Relaxed structures from a DFT study of these cases:
- HfCl4 adsorbed on a full inhibitor layer of 1-octanethiol (bound by OctSH → C8H17S* + ½ H2; 6.1 per nm²) on bare Cu(111)
- the reaction HfCl4 → HfCl3* + Cl* at a full inhibitor layer of 1-octanethiol (bound by OctSH → C8H17S* + ½ H2; 6.1 per nm²) on bare Cu(111)
- the reaction [C8H17S]* + HfCl4 → Cl* + [C8H17S]HfCl3 at a full inhibitor layer of 1-octanethiol (bound by OctSH → C8H17S* + ½ H2; 6.1 per nm²) on bare Cu(111)
- HfCl4 adsorbed on a full inhibitor layer of 1-octanethiol (bound by OctSH → C8H17S* + ½ H2; 6.1 per nm²), less one molecule per cell, on bare Cu(111)
- the reaction [C8H17S]* + HfCl4 → Cl* + [C8H17S]HfCl3 at a full inhibitor layer of 1-octanethiol (bound by OctSH → C8H17S* + ½ H2; 6.1 per nm²), less one molecule per cell, on bare Cu(111)

They can include metastable forms and reference structures, such as a clean host or a free molecule. Learned potentials proposed many of the starting structures, and made any amorphous part.

A slab (C72Cl4Cu108H153HfS9), relaxed in r2SCAN+rVV10 with the first 54 atoms held:
347
Lattice="13.0813 0 0 -6.5407 11.3288 0 0 0 37.5" pbc="T T F"
Cu 2.907 0 6
Cu 7.267 0 6
Cu 11.628 0 6
Cu 0.727 1.259 6
Cu 5.087 1.259 6
Cu 9.448 1.259 6
Cu -1.454 2.518 6
Cu 2.907 2.518 6
Cu 7.267 2.518 6
Cu 0.727 3.776 6
Cu 5.087 3.776 6
Cu 9.448 3.776 6
Cu -1.454 5.035 6
Cu 2.907 5.035 6
Cu 7.267 5.035 6
Cu -3.634 6.294 6
Cu 0.727 6.294 6
Cu 5.087 6.294 6
Cu -1.454 7.553 6
Cu 2.907 7.553 6
Cu 7.267 7.553 6
Cu -3.634 8.811 6
Cu 0.727 8.811 6
Cu 5.087 8.811 6
Cu -5.814 10.07 6
Cu -1.453 10.07 6
Cu 2.907 10.07 6
Cu 1.454 0 8.056
Cu 5.814 0 8.056
Cu 10.174 0 8.056
Cu -0.727 1.259 8.056
Cu 3.634 1.259 8.056
Cu 7.994 1.259 8.056
Cu 1.454 2.518 8.056
Cu 5.814 2.518 8.056
Cu 10.174 2.518 8.056
Cu -0.727 3.776 8.056
Cu 3.634 3.776 8.056
Cu 7.994 3.776 8.056
Cu -2.907 5.035 8.056
Cu 1.454 5.035 8.056
Cu 5.814 5.035 8.056
Cu -0.727 6.294 8.056
Cu 3.634 6.294 8.056
Cu 7.994 6.294 8.056
Cu -2.907 7.553 8.056
Cu 1.454 7.553 8.056
Cu 5.814 7.553 8.056
Cu -5.087 8.811 8.056
Cu -0.727 8.811 8.056
Cu 3.634 8.811 8.056
Cu -2.907 10.07 8.056
Cu 1.454 10.07 8.056
Cu 5.814 10.07 8.056
Cu 2.164 1.246 10.135
Cu 6.523 1.246 10.134
Cu 10.886 1.246 10.133
Cu -0.005 2.512 10.095
Cu 4.354 2.512 10.094
Cu 8.714 2.513 10.092
Cu 2.176 3.755 10.095
Cu 6.536 3.756 10.094
Cu 10.897 3.755 10.095
Cu -0.016 5.022 10.136
Cu 4.344 5.023 10.135
Cu 8.705 5.022 10.135
Cu -2.187 6.288 10.094
Cu 2.173 6.289 10.094
Cu 6.534 6.289 10.094
Cu -0.004 7.53 10.096
Cu 4.356 7.531 10.096
Cu 8.717 7.53 10.096
Cu -2.197 8.797 10.135
Cu 2.164 8.798 10.135
Cu 6.524 8.798 10.135
Cu -4.367 10.064 10.094
Cu -0.007 10.064 10.093
Cu 4.354 10.065 10.094
Cu -2.184 11.307 10.096
Cu 2.176 11.307 10.094
Cu 6.538 11.307 10.096
Cu 9.453 1.254 12.144
Cu -1.446 2.56 12.144
Cu 2.913 2.56 12.144
Cu 7.273 2.562 12.14
Cu 0.734 3.725 12.147
Cu 5.094 3.725 12.145
Cu 9.455 3.724 12.145
Cu -1.45 5.03 12.149
Cu 2.911 5.031 12.148
Cu 7.271 5.031 12.147
Cu -3.626 6.333 12.148
Cu 0.735 6.333 12.148
Cu 5.095 6.334 12.147
Cu -1.446 7.499 12.146
Cu 2.915 7.5 12.147
Cu 7.275 7.5 12.146
Cu -3.63 8.804 12.15
Cu 0.73 8.804 12.149
Cu 5.09 8.805 12.15
Cu -5.807 10.11 12.146
Cu -1.447 10.109 12.146
Cu 2.914 10.111 12.145
Cu -3.627 11.274 12.144
Cu 0.732 11.272 12.141
Cu 5.095 11.274 12.144
Cu 0.729 1.254 12.152
Cu 5.088 1.253 12.152
S 3.555 1.256 13.915
S 7.926 1.256 13.901
S 12.278 1.256 13.917
S 1.4 5.031 13.922
S 5.757 5.032 13.92
S 10.115 5.029 13.922
S -0.788 8.805 13.919
S 3.568 8.808 13.919
S 7.932 8.807 13.92
H -1.174 5.937 15.25
H 0.977 0.389 15.289
H 5.336 0.39 15.288
H 9.697 0.385 15.278
H 0.966 2.161 15.275
H 5.324 2.162 15.273
H 9.691 2.156 15.264
H -1.162 4.166 15.267
H 3.2 4.164 15.269
H 7.56 4.171 15.267
H 3.189 5.935 15.255
H 7.545 5.942 15.252
H -3.367 7.927 15.28
H 0.992 7.923 15.28
H 5.353 7.925 15.275
H -3.355 9.698 15.257
H 1.005 9.694 15.258
H 5.364 9.696 15.256
C 0.337 1.272 15.375
C 4.696 1.272 15.373
C 9.059 1.268 15.361
C -1.801 5.048 15.362
C 2.561 5.047 15.364
C 6.919 5.052 15.362
C -3.995 8.818 15.367
C 0.365 8.814 15.368
C 4.725 8.816 15.366
H 7.58 0.4 16.649
C 8.241 1.275 16.636
H 7.578 2.15 16.638
H 3.223 0.402 16.668
H 11.945 0.401 16.669
C -0.476 1.277 16.655
C 3.882 1.278 16.654
H -1.14 2.151 16.659
H 3.219 2.152 16.657
H 1.111 4.177 16.684
H 5.469 4.18 16.68
H 9.831 4.179 16.683
C -2.591 5.055 16.656
C 1.77 5.053 16.658
C 6.128 5.057 16.655
H -3.255 5.928 16.671
H 1.106 5.926 16.672
H 5.464 5.93 16.671
H -1.112 7.975 16.679
H 3.251 7.972 16.677
H 7.61 7.977 16.678
C -4.794 8.84 16.656
C -0.435 8.838 16.656
C 3.927 8.835 16.655
H -5.439 9.727 16.666
H -1.08 9.725 16.665
H 3.28 9.721 16.667
H 1.05 0.411 17.91
H 5.408 0.413 17.908
H 9.764 0.409 17.892
C 0.386 1.285 17.914
C 4.745 1.287 17.911
C 9.101 1.283 17.894
H 1.047 2.16 17.902
H 5.406 2.163 17.899
H 9.762 2.158 17.884
H -1.042 4.191 17.885
H 3.318 4.189 17.888
H 7.676 4.191 17.884
C -1.707 5.064 17.9
C 2.654 5.063 17.902
C 7.011 5.065 17.899
H -1.047 5.941 17.877
H 3.315 5.938 17.878
H 7.672 5.941 17.877
H -3.273 7.943 17.895
H 1.086 7.942 17.897
H 5.449 7.939 17.894
C -3.918 8.831 17.905
C 0.441 8.831 17.905
C 4.804 8.827 17.903
H -3.238 9.692 17.886
H 1.122 9.691 17.883
H 5.483 9.689 17.883
H 3.253 0.418 19.197
H 7.606 0.412 19.175
H 11.974 0.414 19.196
C -0.443 1.289 19.192
C 3.917 1.293 19.191
C 8.27 1.287 19.169
H -1.108 2.163 19.19
H 3.253 2.167 19.19
H 7.605 2.161 19.168
H 1.183 4.193 19.21
H 5.54 4.193 19.205
H 9.904 4.191 19.205
C -2.515 5.067 19.191
C 1.846 5.068 19.193
C 6.203 5.067 19.19
H -3.182 5.939 19.199
H 1.18 5.941 19.2
H 5.538 5.941 19.2
H -1.057 7.998 19.206
H 3.305 7.992 19.202
H 7.664 7.995 19.203
C -4.733 8.853 19.192
C -0.373 8.857 19.192
C 3.989 8.85 19.19
H -5.376 9.743 19.198
H -1.018 9.746 19.195
H 3.344 9.739 19.195
H 9.778 0.419 20.434
C 9.113 1.293 20.434
H 9.777 2.167 20.426
H -0.99 4.203 20.441
H 3.37 4.204 20.445
H 7.729 4.201 20.437
C 7.061 5.072 20.448
H 7.722 5.949 20.437
H -1.002 5.952 20.441
H 3.364 5.952 20.438
H -3.236 7.949 20.447
H -3.198 9.697 20.445
H 1.162 9.706 20.44
H 5.524 9.695 20.441
H 1.061 0.421 20.464
H 5.426 0.426 20.457
C 0.395 1.294 20.463
C 4.759 1.298 20.459
H 1.058 2.17 20.459
H 5.421 2.174 20.453
C -1.66 5.073 20.45
C 2.703 5.076 20.452
H 5.483 7.947 20.45
H 1.125 7.958 20.45
C -3.881 8.837 20.454
C 0.479 8.846 20.454
C 4.839 8.837 20.453
H 3.271 0.423 21.747
H 7.626 0.424 21.728
H 11.98 0.423 21.743
C -0.438 1.298 21.738
C 3.934 1.299 21.739
C 8.289 1.299 21.713
H -1.102 2.172 21.737
H 3.269 2.172 21.746
H 7.625 2.173 21.718
H 5.588 4.192 21.749
H 9.945 4.189 21.744
C -2.477 5.067 21.736
C 1.888 5.079 21.739
C 6.249 5.068 21.736
H -3.147 5.937 21.747
H 5.581 5.94 21.75
H 1.222 5.951 21.748
H 7.698 7.997 21.748
C -4.699 8.856 21.738
C -0.338 8.87 21.739
C 4.019 8.863 21.736
H -5.344 9.745 21.748
H -0.986 9.757 21.744
H 3.375 9.753 21.738
H 1.226 4.203 21.753
H -1.019 8.009 21.755
H 3.335 8.005 21.75
H 9.818 2.178 22.936
H 1.069 0.431 23.002
H 5.455 0.432 22.984
H 9.81 0.432 22.958
C 0.404 1.303 23.008
C 4.785 1.3 23.002
C 9.151 1.309 22.966
H 1.067 2.177 22.994
H 5.443 2.178 22.99
H -0.947 4.206 22.974
H 3.414 4.215 22.981
H 7.785 4.207 22.966
C -1.621 5.07 22.996
C 2.746 5.084 22.997
C 7.111 5.071 22.991
H -0.968 5.951 22.982
H 3.405 5.961 22.978
H 7.765 5.951 22.974
H -3.195 7.954 22.978
H 1.173 7.982 22.98
H 5.515 7.965 22.99
C -3.843 8.838 22.998
C 0.519 8.862 22.998
C 4.873 8.854 22.997
H -3.165 9.699 22.982
H 1.194 9.727 22.978
H 5.557 9.711 22.973
H 3.324 0.407 24.337
H 12.012 0.428 24.345
C -0.424 1.31 24.286
C 3.967 1.291 24.286
C 8.345 1.333 24.254
H -1.072 2.19 24.332
H 3.318 2.169 24.347
H 7.703 2.216 24.31
H 1.29 4.2 24.344
H 5.674 4.166 24.347
H 10.014 4.165 24.343
C -2.434 5.055 24.283
C 1.933 5.082 24.284
C 6.306 5.057 24.283
H -3.091 5.927 24.346
H 5.648 5.928 24.349
H 1.285 5.961 24.344
H -0.949 8.001 24.346
H 7.768 7.976 24.344
C -4.657 8.849 24.285
C -0.291 8.873 24.286
C 4.056 8.887 24.281
H -5.291 9.738 24.344
H -0.924 9.763 24.349
H 3.423 9.779 24.325
H 7.707 0.45 24.35
H 3.395 8.019 24.354
H 9.022 1.356 25.114
H 0.21 1.318 25.175
H 4.609 1.289 25.169
H -1.788 5.061 25.164
H 2.579 5.085 25.165
H 6.957 5.064 25.16
H -4.011 8.84 25.165
H 0.357 8.863 25.165
H 4.697 8.893 25.166
Cl 6.718 2.346 27.281
Cl 10.528 2.475 27.313
Cl 2.198 10.444 27.262
Hf 8.654 1.305 27.981
Cl 8.634 1.282 30.279

A slab (C72Cl4Cu108H153HfS9), relaxed in r2SCAN+rVV10 with the first 54 atoms held:
347
Lattice="13.0813 0 0 -6.5407 11.3288 0 0 0 37.5" pbc="T T F"
Cu 2.907 0 6
Cu 7.267 0 6
Cu 11.628 0 6
Cu 0.727 1.259 6
Cu 5.087 1.259 6
Cu 9.448 1.259 6
Cu -1.454 2.518 6
Cu 2.907 2.518 6
Cu 7.267 2.518 6
Cu 0.727 3.776 6
Cu 5.087 3.776 6
Cu 9.448 3.776 6
Cu -1.454 5.035 6
Cu 2.907 5.035 6
Cu 7.267 5.035 6
Cu -3.634 6.294 6
Cu 0.727 6.294 6
Cu 5.087 6.294 6
Cu -1.454 7.553 6
Cu 2.907 7.553 6
Cu 7.267 7.553 6
Cu -3.634 8.811 6
Cu 0.727 8.811 6
Cu 5.087 8.811 6
Cu -5.814 10.07 6
Cu -1.453 10.07 6
Cu 2.907 10.07 6
Cu 1.454 0 8.056
Cu 5.814 0 8.056
Cu 10.174 0 8.056
Cu -0.727 1.259 8.056
Cu 3.634 1.259 8.056
Cu 7.994 1.259 8.056
Cu 1.454 2.518 8.056
Cu 5.814 2.518 8.056
Cu 10.174 2.518 8.056
Cu -0.727 3.776 8.056
Cu 3.634 3.776 8.056
Cu 7.994 3.776 8.056
Cu -2.907 5.035 8.056
Cu 1.454 5.035 8.056
Cu 5.814 5.035 8.056
Cu -0.727 6.294 8.056
Cu 3.634 6.294 8.056
Cu 7.994 6.294 8.056
Cu -2.907 7.553 8.056
Cu 1.454 7.553 8.056
Cu 5.814 7.553 8.056
Cu -5.087 8.811 8.056
Cu -0.727 8.811 8.056
Cu 3.634 8.811 8.056
Cu -2.907 10.07 8.056
Cu 1.454 10.07 8.056
Cu 5.814 10.07 8.056
Cu 2.166 1.249 10.131
Cu 6.527 1.249 10.131
Cu 10.888 1.249 10.131
Cu -0.003 2.515 10.09
Cu 4.358 2.515 10.09
Cu 8.718 2.515 10.089
Cu 2.179 3.76 10.092
Cu 6.539 3.76 10.091
Cu 10.9 3.759 10.091
Cu -0.014 5.027 10.131
Cu 4.346 5.027 10.132
Cu 8.707 5.027 10.132
Cu -2.182 6.293 10.093
Cu 2.178 6.294 10.093
Cu 6.539 6.294 10.093
Cu 0 7.533 10.089
Cu 4.361 7.534 10.091
Cu 8.721 7.534 10.09
Cu -2.19 8.802 10.128
Cu 2.171 8.802 10.129
Cu 6.531 8.802 10.129
Cu -4.362 10.07 10.089
Cu -0.002 10.069 10.088
Cu 4.359 10.069 10.089
Cu -2.18 11.31 10.094
Cu 2.181 11.309 10.094
Cu 6.541 11.309 10.095
Cu 0.731 1.25 12.147
Cu 5.091 1.251 12.147
Cu 9.452 1.25 12.145
Cu -1.448 2.561 12.139
Cu 2.913 2.562 12.139
Cu 7.273 2.563 12.137
Cu 0.732 3.721 12.135
Cu 5.092 3.721 12.135
Cu 9.453 3.72 12.135
Cu -1.45 5.032 12.147
Cu 2.911 5.033 12.148
Cu 7.271 5.033 12.148
Cu -3.624 6.339 12.144
Cu 0.737 6.339 12.143
Cu 5.097 6.339 12.144
Cu -1.44 7.504 12.141
Cu 2.92 7.506 12.143
Cu 7.281 7.505 12.143
Cu -3.619 8.806 12.134
Cu 0.741 8.805 12.132
Cu 5.103 8.806 12.135
Cu -5.8 10.105 12.148
Cu -1.44 10.106 12.146
Cu 2.921 10.105 12.148
Cu -3.624 11.272 12.139
Cu 0.737 11.271 12.138
Cu 5.097 11.272 12.14
S 3.551 1.256 13.905
S 7.908 1.254 13.901
S 12.274 1.255 13.905
S 1.371 5.032 13.906
S 5.733 5.032 13.907
S 10.091 5.031 13.906
S -0.744 8.807 13.915
S 3.623 8.807 13.921
S 7.982 8.807 13.92
H 1.095 7.949 15.215
H -3.262 7.95 15.223
H 5.466 7.957 15.222
H -3.278 9.721 15.206
H 1.083 9.72 15.194
H 5.442 9.728 15.207
H 0.925 0.347 15.307
H 9.643 0.341 15.295
H 5.291 0.355 15.303
H 0.982 2.118 15.269
H 5.334 2.127 15.271
H 9.701 2.112 15.263
H -1.189 4.226 15.29
H 3.169 4.22 15.291
H 7.529 4.226 15.296
H -1.271 5.996 15.285
H 3.094 5.99 15.286
H 7.454 5.996 15.285
C -3.899 8.831 15.334
C 0.459 8.831 15.325
C 4.824 8.834 15.335
C 9.038 1.249 15.367
C 0.319 1.255 15.375
C 4.678 1.258 15.374
C -1.864 5.082 15.375
C 2.497 5.078 15.375
C 6.857 5.084 15.377
H 7.508 0.461 16.65
C -0.504 1.308 16.648
C 3.855 1.301 16.648
C 8.216 1.299 16.641
H -1.116 2.219 16.647
H 3.235 2.207 16.649
H 7.604 2.21 16.642
C -2.687 5.047 16.65
C 1.674 5.046 16.65
H -3.396 5.884 16.649
H 0.97 5.887 16.649
H 5.331 5.899 16.65
C -0.289 8.842 16.643
H 3.155 0.457 16.657
H 11.869 0.47 16.659
H 1.058 4.138 16.66
H 5.416 4.149 16.663
H 9.784 4.135 16.661
C 6.033 5.056 16.652
H -0.948 7.967 16.693
H 3.426 7.953 16.701
H 7.776 7.96 16.699
C -4.648 8.837 16.652
C 4.076 8.835 16.653
H -5.31 9.71 16.69
H -0.949 9.717 16.68
H 3.407 9.702 16.69
H -3.064 7.969 17.834
H 1.299 7.976 17.823
H 5.671 7.983 17.835
H -3.064 9.721 17.825
H 1.295 9.728 17.815
H 5.649 9.735 17.828
H 9.677 0.341 17.904
H 0.957 0.353 17.914
H 5.326 0.358 17.911
C 0.35 1.268 17.911
C 4.711 1.267 17.91
C 9.071 1.257 17.902
H 1.066 2.1 17.9
H 5.419 2.105 17.9
H 9.788 2.088 17.892
H -1.113 4.274 17.908
H 3.239 4.26 17.909
H 7.599 4.27 17.911
C -1.832 5.103 17.911
C 2.529 5.096 17.912
C 6.888 5.106 17.914
H -1.227 6.02 17.905
H 3.141 6.007 17.905
H 7.501 6.017 17.907
C -3.724 8.845 17.868
C 0.637 8.85 17.857
C 5 8.851 17.869
H 3.165 0.483 19.187
H 7.516 0.489 19.178
H 11.877 0.501 19.188
C -0.482 1.328 19.186
C 3.879 1.317 19.186
C 8.239 1.316 19.177
H -1.084 2.247 19.184
H 3.269 2.23 19.185
H 7.638 2.235 19.176
H 1.087 4.142 19.194
H 9.818 4.134 19.192
H 5.446 4.152 19.195
C -2.662 5.053 19.188
C 1.697 5.055 19.188
C 6.057 5.065 19.19
H -3.385 5.88 19.184
H 0.983 5.889 19.184
H 5.343 5.9 19.187
H -0.797 7.98 19.202
H 3.574 7.965 19.212
H 7.922 7.978 19.213
C 4.228 8.847 19.182
C -4.495 8.851 19.181
C -0.134 8.855 19.171
H -5.159 9.726 19.206
H -0.799 9.728 19.196
H 3.553 9.713 19.206
H 9.673 0.339 20.448
C 9.075 1.26 20.446
H 9.803 2.082 20.44
H -2.948 7.98 20.401
H 1.417 7.986 20.386
H 5.781 7.993 20.406
C -3.61 8.856 20.421
C 0.752 8.86 20.409
C 5.109 8.861 20.424
H -2.948 9.731 20.395
H 1.411 9.737 20.384
H 5.762 9.744 20.399
H 0.953 0.355 20.459
H 5.322 0.354 20.459
C 0.353 1.274 20.458
C 4.715 1.27 20.457
H 1.077 2.099 20.455
H 5.434 2.099 20.452
H -1.1 4.292 20.457
H 3.252 4.279 20.458
H 7.614 4.29 20.457
C -1.825 5.116 20.458
C 2.535 5.11 20.458
C 6.894 5.119 20.46
H -1.226 6.036 20.452
H 3.143 6.024 20.452
H 7.501 6.034 20.457
H 3.17 0.495 21.742
H 7.526 0.501 21.736
H 11.883 0.506 21.739
C -0.476 1.333 21.734
C 3.886 1.327 21.733
C 8.249 1.327 21.723
H 3.277 2.242 21.73
H 7.65 2.247 21.722
H -1.078 2.252 21.736
H 9.827 4.143 21.741
H 1.099 4.151 21.745
H 5.462 4.151 21.744
C -2.652 5.062 21.736
C 1.709 5.065 21.736
C 6.069 5.067 21.739
H -3.373 5.889 21.74
H 0.994 5.898 21.74
H 5.352 5.898 21.747
H -0.705 7.984 21.727
H 3.655 7.978 21.74
H 8.015 7.985 21.744
C -4.404 8.86 21.721
C -0.041 8.859 21.708
C 4.311 8.858 21.721
H -5.07 9.733 21.737
H -0.706 9.732 21.729
H 3.638 9.726 21.734
H -2.867 7.995 22.947
H 1.491 7.982 22.933
H -2.873 9.743 22.944
H 1.493 9.731 22.933
H 5.831 9.751 22.949
H 0.972 0.362 22.987
H 5.333 0.372 23
H 9.692 0.357 22.985
C 0.369 1.278 23
C 4.729 1.288 23
C 9.1 1.28 22.985
H 1.089 2.104 22.986
H 5.449 2.114 22.979
H 9.83 2.098 22.956
H -1.083 4.293 22.986
H 3.274 4.287 22.985
H 7.644 4.293 22.978
C -1.804 5.119 22.999
C 2.558 5.118 22.999
C 6.921 5.117 23.001
H -1.201 6.035 22.984
H 3.167 6.03 22.983
H 7.521 6.035 22.99
H 5.844 8.002 22.96
C -3.532 8.866 22.969
C 0.831 8.857 22.955
C 5.176 8.872 22.974
C 0.025 8.862 24.247
H 7.584 0.532 24.346
H 11.929 0.493 24.336
C -0.451 1.331 24.281
C 3.904 1.357 24.278
C 8.286 1.369 24.267
H -1.039 2.253 24.336
H 3.3 2.269 24.307
H 7.699 2.291 24.301
H 5.526 4.128 24.342
H 9.872 4.146 24.338
H 1.145 4.157 24.338
C -2.622 5.067 24.282
C 1.742 5.072 24.283
C 6.11 5.052 24.288
H -3.322 5.905 24.337
H 1.05 5.917 24.34
H -0.629 7.987 24.311
H 3.726 7.989 24.332
H 8.104 7.983 24.33
C -4.334 8.866 24.264
C 4.365 8.875 24.264
H -4.983 9.745 24.327
H -0.616 9.746 24.307
H 3.711 9.75 24.319
H 3.22 0.508 24.353
H 5.406 5.888 24.352
H 8.93 1.351 25.149
H -3.68 8.87 25.139
H 0.675 8.857 25.124
H 5.012 8.888 25.144
H 0.188 1.291 25.166
H 4.54 1.353 25.165
H -1.981 5.108 25.166
H 2.384 5.105 25.166
H 6.755 5.089 25.169
Cl -1.624 10.248 27.222
Cl 6.614 2.27 27.323
Cl 2.144 10.429 27.326
Hf 6.726 0.085 28.042
Cl 6.663 0.049 30.341
